Relaxed crystal structures

Ba(IO3)2·H2O (C2/c), relaxed in r2SCAN+rVV10:
{"group": "I2/a", "cell": {"a": 9.826, "b": 7.883, "c": 8.995, "beta": 92.12}, "sites": [["Ba", "4e", 0.25, 0.3877, 0], ["I", "8f", 0.5632, 0.2886, 0.2595], ["O", "8f", 0.5642, 0.3414, 0.0636], ["O", "8f", 0.395, 0.1993, 0.2616], ["O", "8f", 0.6636, 0.0934, 0.2569], ["O", "4e", 0.25, 0.0484, 0], ["H", "8f", 0.7161, 0.0215, 0.0799]]}

Ba(BrO3)2·H2O (Cc), relaxed in r2SCAN+rVV10:
{"group": "Ia", "cell": {"a": 9.556, "b": 7.795, "c": 9.023, "beta": 93.26}, "sites": [["Ba", "4a", 0.25, 0.3891, 0], ["Br", "4a", 0.5588, 0.2784, 0.2495], ["Br", "4a", 0.9416, 0.2809, 0.749], ["O", "4a", 0.5597, 0.3397, 0.0728], ["O", "4a", 0.9387, 0.3412, 0.9257], ["O", "4a", 0.394, 0.2203, 0.2644], ["O", "4a", 0.1045, 0.2122, 0.739], ["O", "4a", 0.6469, 0.0932, 0.2535], ["O", "4a", 0.8465, 0.101, 0.7417], ["O", "4a", 0.2611, 0.0443, 0.0028], ["H", "4a", 0.2144, 0.9734, 0.0734], ["H", "4a", 0.289, 0.9742, 0.9205]]}

CsBa2I5 (P21/c), relaxed in r2SCAN+rVV10:
{"group": "P2_1/c", "cell": {"a": 10.61, "b": 9.276, "c": 14.594, "beta": 89.8}, "sites": [["Cs", "4e", 0.5083, 0.0608, 0.1672], ["Ba", "4e", -0.0008, 0.0359, 0.1776], ["Ba", "4e", 0.2503, 0.4224, 0.9905], ["I", "4e", 0.9566, 0.1677, 0.4062], ["I", "4e", 0.2195, 0.0399, 0.9987], ["I", "4e", 0.5443, 0.1826, 0.4218], ["I", "4e", 0.2302, 0.3124, 0.2223], ["I", "4e", 0.7807, 0.3395, 0.19]]}

Cs2BaGeCl6 (P21/c), relaxed in r2SCAN+rVV10:
{"group": "P2_1/c", "cell": {"a": 7.712, "b": 7.904, "c": 13.509, "beta": 124.41}, "sites": [["Cs", "4e", 0.2645, 0.0509, 0.7509], ["Ba", "2a", 0, 0, 0], ["Ge", "2d", 0.5, 0, 0.5], ["Cl", "4e", 0.2031, 0.0075, 0.2659], ["Cl", "4e", 0.2511, 0.689, 0.0325], ["Cl", "4e", 0.3473, 0.2199, 0.0335]]}

Cs2BaPbCl6 (P21/c), relaxed in r2SCAN+rVV10:
{"group": "P2_1/n", "cell": {"a": 7.768, "b": 8.27, "c": 11.39, "beta": 89.6}, "sites": [["Cs", "4e", 0.5237, 0.9297, 0.2505], ["Ba", "2d", 0, 0, 0.5], ["Pb", "2a", 0, 0, 0], ["Cl", "4e", 0.0894, 0.0222, 0.243], ["Cl", "4e", 0.6974, 0.191, 0.0452], ["Cl", "4e", 0.1841, 0.2962, 0.953]]}

Cs2BaPbF6 (P21/c), relaxed in r2SCAN+rVV10:
{"group": "P2_1/n", "cell": {"a": 6.88, "b": 6.897, "c": 9.672, "beta": 89.69}, "sites": [["Cs", "4e", 0.5098, 0.9672, 0.2506], ["Ba", "2d", 0, 0, 0.5], ["Pb", "2a", 0, 0, 0], ["F", "4e", 0.0839, 0.027, 0.2436], ["F", "4e", 0.7234, 0.2121, 0.0452], ["F", "4e", 0.2103, 0.2778, 0.9538]]}

Cs2BaPbF6 (P21/c), relaxed in r2SCAN:
{"group": "P2_1/n", "cell": {"a": 6.916, "b": 6.953, "c": 9.751, "beta": 89.73}, "sites": [["Cs", "4e", 0.5099, 0.968, 0.2506], ["Ba", "2d", 0, 0, 0.5], ["Pb", "2a", 0, 0, 0], ["F", "4e", 0.0808, 0.0266, 0.2437], ["F", "4e", 0.7242, 0.213, 0.0438], ["F", "4e", 0.2113, 0.2766, 0.9552]]}

Cs2BaGeCl6 (Cm), relaxed in r2SCAN:
{"group": "Cm", "cell": {"a": 15.367, "b": 21.584, "c": 8.258, "beta": 92.14}, "sites": [["Cs", "4b", 0, 0.1133, 0], ["Cs", "4b", 0.0322, 0.3486, 0.061], ["Cs", "4b", 0.2591, 0.1239, 0.652], ["Cs", "4b", 0.3149, 0.3783, 0.4888], ["Ba", "2a", 0.3177, 0, 0.1497], ["Ba", "2a", 0.6919, 0, 0.9244], ["Ba", "4b", 0.0383, 0.2697, 0.5597], ["Ge", "2a", 0.0384, 0, 0.5543], ["Ge", "2a", 0.5316, 0, 0.5282], ["Ge", "4b", 0.2793, 0.2522, 0.0705], ["Cl", "2a", 0.1757, 0, 0.4073], ["Cl", "2a", 0.1725, 0, 0.8872], ["Cl", "2a", 0.4781, 0, 0.9401], ["Cl", "2a", 0.6319, 0, 0.3186], ["Cl", "2a", 0.8678, 0, 0.7608], ["Cl", "2a", 0.9493, 0, 0.3167], ["Cl", "4b", 0.0387, 0.1248, 0.5646], ["Cl", "4b", 0.122, 0.3937, 0.6842], ["Cl", "4b", 0.1418, 0.2327, 0.8708], ["Cl", "4b", 0.1865, 0.2511, 0.3195], ["Cl", "4b", 0.2659, 0.3837, 0.0768], ["Cl", "4b", 0.2973, 0.1374, 0.0753], ["Cl", "4b", 0.3911, 0.2486, 0.7831], ["Cl", "4b", 0.4237, 0.2649, 0.2625], ["Cl", "4b", 0.4369, 0.083, 0.4055]]}

Ba(IO3)2·H2O (P-1), relaxed in r2SCAN+rVV10:
{"group": "P-1", "cell": {"a": 7.673, "b": 7.895, "c": 8.982, "alpha": 89.22, "beta": 55.37, "gamma": 58.27}, "sites": [["Ba", "2i", 0.5103, 0.1326, 0.7459], ["I", "2i", 0.1283, 0.7253, 0.6988], ["I", "2i", 0.875, 0.3482, 0.8068], ["O", "2i", 0.1244, 0.7815, 0.5041], ["O", "2i", 0.8666, 0.4068, 0.0059], ["O", "2i", 0.79, 0.8096, 0.8736], ["O", "2i", 0.2111, 0.087, 0.6421], ["O", "2i", 0.328, 0.4294, 0.5962], ["O", "2i", 0.6727, 0.2557, 0.9115], ["O", "2i", 0.564, 0.766, 0.7226], ["H", "2i", 0.4547, 0.7573, 0.8468], ["H", "2i", 0.5891, 0.6875, 0.6204]]}

Ba(IO3)2·H2O (P-1), relaxed in r2SCAN:
{"group": "P-1", "cell": {"a": 7.78, "b": 8.034, "c": 9.012, "alpha": 89.24, "beta": 55.52, "gamma": 58.05}, "sites": [["Ba", "2i", 0.5111, 0.1344, 0.7455], ["I", "2i", 0.1288, 0.7225, 0.6991], ["I", "2i", 0.873, 0.347, 0.807], ["O", "2i", 0.1258, 0.7816, 0.5056], ["O", "2i", 0.8626, 0.4101, 0.0053], ["O", "2i", 0.7933, 0.8094, 0.8736], ["O", "2i", 0.2073, 0.0913, 0.642], ["O", "2i", 0.3263, 0.4313, 0.5956], ["O", "2i", 0.675, 0.2557, 0.9112], ["O", "2i", 0.5569, 0.7754, 0.7254], ["H", "2i", 0.4549, 0.7624, 0.8473], ["H", "2i", 0.5867, 0.6942, 0.6227]]}

BaSn2F6·H2O (P-1), relaxed in r2SCAN+rVV10:
{"group": "P-1", "cell": {"a": 8.001, "b": 8.896, "c": 8.581, "alpha": 84.92, "beta": 55.85, "gamma": 51.44}, "sites": [["Ba", "2i", 0.4867, 0.1786, 0.7897], ["Sn", "2i", 0.163, 0.7483, 0.7326], ["Sn", "2i", 0.8797, 0.3664, 0.7256], ["F", "2i", 0.1331, 0.8031, 0.5024], ["F", "2i", 0.9412, 0.3901, -0.0679], ["F", "2i", 0.7911, 0.8328, 0.8592], ["F", "2i", 0.2341, 0.0455, 0.5932], ["F", "2i", 0.3507, 0.4454, 0.6068], ["F", "2i", 0.6639, 0.28, 0.9159], ["O", "2i", 0.4847, 0.8783, 0.7496], ["H", "2i", 0.4158, 0.8306, 0.8518], ["H", "2i", 0.3874, 0.9235, 0.6964]]}

BaTe2O4F2·H2O (C2/c), relaxed in r2SCAN+rVV10:
{"group": "C2/c", "cell": {"a": 13.016, "b": 8.194, "c": 8.957, "beta": 133.36}, "sites": [["Ba", "4e", 0, 0.0961, 0.25], ["H", "8f", 0.0766, 0.4998, 0.3607], ["Te", "8f", 0.2365, 0.3101, 0.8183], ["O", "4e", 0, 0.4301, 0.25], ["O", "8f", 0.0754, 0.1515, 0.0225], ["O", "8f", 0.248, 0.1071, 0.9396], ["F", "8f", 0.2389, 0.1645, 0.6345]]}
